Relaxed surfaces of BiScO4 (Cmmm)

Miller indices refer to the conventional cell with roughly a = 6.7 Å, b = 6.9 Å, c = 3.3 Å. A slab's termination, or an adsorbate's site, needn't be the most stable one. Unless it was free, the lattice is the bulk crystal's, which may come from another functional.

A (021) slab (10 Bi, 40 O and 10 Sc atoms), relaxed in r2SCAN with the first 22 atoms held:
60
Lattice="5.8597 0 0 -1.882 11.0238 0 0 0 26.8645" pbc="T T F"
O 1.943 1.365 11.974
O 3.932 6.877 11.974
O 4.861 0.896 12.236
Bi 3.677 2.582 12.236
O 2.493 4.268 12.236
O 0.99 6.408 12.236
Bi -0.194 8.094 12.236
O -1.378 9.78 12.236
O -0.449 3.8 12.498
O 1.54 9.312 12.498
Sc 0.672 0.472 13.432
Sc 2.661 5.984 13.432
O 3.782 2.656 14.366
O -0.089 8.168 14.366
O 2.343 0.047 14.629
O 0.84 2.188 14.629
Bi -0.344 3.873 14.629
O 4.332 5.559 14.629
O 2.829 7.699 14.629
Bi 1.645 9.385 14.629
O 1.389 5.091 14.891
O 3.378 10.603 14.891
O 4.98 2.21 7.322
Bi 5.736 0.315 7.383
O -0.688 8.848 7.449
O 1.815 0.988 7.759
O -0.731 7.479 7.84
Sc 0.808 8.747 8.813
Sc 4.887 3.307 8.882
O 5.81 0.19 9.545
O 2.176 5.674 9.513
O 2.717 8.576 9.587
O -0.729 5.175 9.652
Bi 1.801 1.207 9.837
Bi 3.828 6.801 9.767
O 0.717 2.988 9.865
O 1.075 10.505 9.851
O 3.541 2.45 10.087
O -0.264 8.018 10.225
Sc 0.959 4.812 10.926
Sc 2.814 10.189 11.031
Sc 2.508 1.779 15.834
Sc 4.363 7.156 15.939
O -0.274 3.949 16.64
O 1.781 9.518 16.777
O 4.247 1.463 17.013
O -1.255 8.98 16.999
Bi 3.521 10.76 17.027
Bi 1.494 5.166 17.098
O 0.191 6.792 17.213
O 1.394 0.754 17.32
O 2.605 3.391 17.277
O 3.145 6.294 17.352
Sc 0.434 8.66 17.983
Sc 4.513 3.221 18.052
O 0.193 4.489 19.024
O 3.506 10.98 19.105
O 0.15 3.12 19.416
Bi 1.468 0.629 19.481
O 0.342 9.758 19.542

A (112) slab (14 Bi, 56 O and 14 Sc atoms), relaxed in r2SCAN:
84
Lattice="4.8542 0 0 0.7259 20.4836 0 0 0 25.782" pbc="T T F"
O 3.536 6.14 7.674
O 3.757 16.362 7.804
O 0.807 0.147 8.008
Sc 2.491 1.037 7.976
Bi 4.998 4.702 8.072
O 1.745 11.072 8.174
Bi 5.117 14.962 8.225
O 1.861 2.844 8.482
O 4.259 8.927 8.462
O 2.443 12.166 8.49
O 3.998 19.448 8.668
Sc 2.918 7.419 8.97
Sc 3.088 17.712 9.142
O 3.745 11.917 9.25
O 1.225 6.048 9.368
O 3.631 1.462 9.514
O 1.455 16.191 9.478
Bi 0.372 10.145 9.706
Bi 5.511 20.305 9.847
O 4.128 4.267 9.979
O 4.313 14.494 10.149
O 1.846 8.828 10.224
Sc 2.507 2.855 10.436
O 1.866 18.774 10.429
O 3.711 7.101 10.796
Sc 2.876 13.073 10.784
O 3.948 17.337 10.91
O 1.241 11.758 10.993
O 1.088 1.24 11.056
Bi 0.267 5.648 11.232
Bi 5.374 15.942 11.394
O 4.222 9.936 11.602
O 1.684 4.273 11.738
O 4.508 20.088 11.739
O 1.901 14.471 11.867
Sc 2.737 8.419 12.025
Sc 2.976 18.759 12.23
O 3.522 2.52 12.302
O 3.732 12.683 12.518
O 1.224 7.071 12.558
O 1.512 17.243 12.715
Bi 4.854 1.052 12.891
Bi 5.217 11.294 12.891
O 4.069 5.344 13.067
O 4.357 15.516 13.224
O 1.848 9.904 13.264
O 2.058 20.067 13.48
Sc 2.604 3.828 13.551
Sc 2.843 14.168 13.757
O 3.679 8.117 13.915
O 1.072 2.499 14.043
O 3.896 18.314 14.044
O 1.358 12.652 14.18
Bi 5.06 6.645 14.388
Bi 5.313 16.939 14.55
O 3.766 0.864 14.726
O 4.339 10.829 14.789
O 1.632 5.25 14.872
Sc 2.704 9.514 14.998
O 1.87 15.486 14.986
Sc 3.073 19.733 15.346
O 3.714 3.814 15.353
O 1.267 8.093 15.633
O 3.734 13.759 15.558
O 1.452 18.32 15.803
Bi 4.923 2.283 15.935
Bi 5.208 12.443 16.075
O 1.223 0.642 16.268
O 4.125 6.397 16.304
O 4.355 16.539 16.414
O 1.835 10.67 16.532
Sc 2.492 4.875 16.64
Sc 2.662 15.168 16.812
O 1.582 3.139 17.114
O 3.137 10.422 17.292
O 1.321 13.661 17.32
O 3.719 19.744 17.3
Bi 0.463 7.626 17.557
O 3.835 11.516 17.608
Bi 5.436 17.886 17.71
Sc 2.364 1.067 17.806
O 4.047 1.957 17.774
O 1.823 6.225 17.978
O 2.044 16.448 18.108

A (131) slab (6 Bi, 24 O and 6 Sc atoms), relaxed in r2SCAN with the first 14 atoms held:
36
Lattice="5.8597 0 0 -2.0324 7.2116 0 0 0 27.3893" pbc="T T F"
O 3.173 3.609 11.511
O 4.676 1.59 12.221
O 1.734 1.235 12.624
Bi 0 0 12.78
Sc -1.016 3.606 12.78
O 2.094 5.976 12.937
O -0.848 5.621 13.34
O 0.655 3.602 14.05
O 3.572 3.247 14.453
Bi 1.839 2.012 14.609
Sc 0.822 5.618 14.609
O 0.105 0.777 14.766
O 3.023 0.422 15.169
O 2.493 5.614 15.879
O 3.9 5.187 8.6
O 2.541 4.911 8.84
Bi -0.072 3.098 8.979
O 4.279 1.843 9.298
Sc -0.975 6.835 9.375
O 1.324 1.573 9.492
O 0.728 6.752 10.347
Sc 3.053 1.621 10.835
O 3.676 6.511 10.845
O 0.205 3.973 10.954
Bi 1.959 5.172 10.958
Bi 3.707 4.052 16.431
O -0.399 5.25 16.435
O 1.99 2.712 16.545
Sc 4.645 0.391 16.554
O 4.938 2.472 17.042
O 0.514 0.439 17.898
Sc 0.781 2.389 18.014
O 3.419 0.169 18.092
Bi -0.122 6.125 18.41
O 3.125 4.312 18.549
O 1.766 4.036 18.789

A (101) slab (7 Bi, 28 O and 7 Sc atoms), relaxed in r2SCAN:
42
Lattice="6.992 0 0 0 7.4925 0 0 0 24.8972" pbc="T T F"
O 6.33 2.796 7.764
Bi 3.889 3.041 8.024
O 1.496 6.817 8.043
O 5.445 6.799 8.025
Sc 3.458 6.893 8.313
O 0.283 1.966 8.466
O 3.558 1.271 8.951
O 2.264 3.907 9.303
Bi 6.961 7.396 9.289
Sc 0.091 3.777 9.541
O 4.923 3.899 9.611
O 3.486 6.392 10.193
O 0.052 5.633 10.38
O 1.346 0.771 10.873
O 5.644 0.773 10.915
Sc 3.481 0.781 11.008
Bi 3.438 4.488 10.971
O 0.075 3.312 11.506
O 3.445 2.639 11.856
Bi 0.029 1.438 12.425
O 2.084 5.184 12.425
O 4.822 5.184 12.425
Sc 6.939 5.184 12.425
O 3.445 0.238 12.993
O 0.075 7.057 13.345
Sc 3.482 2.096 13.841
O 5.645 2.101 13.936
Bi 3.438 5.88 13.878
O 1.346 2.104 13.976
O 0.052 4.736 14.472
O 3.486 3.977 14.657
O 4.922 6.469 15.239
Sc 0.091 6.593 15.309
O 2.264 6.462 15.547
Bi 6.962 2.971 15.561
O 3.557 1.606 15.898
O 0.286 0.911 16.388
Sc 3.459 3.476 16.537
O 1.498 3.548 16.808
O 5.446 3.565 16.827
Bi 3.887 7.328 16.825
O 6.331 0.078 17.083
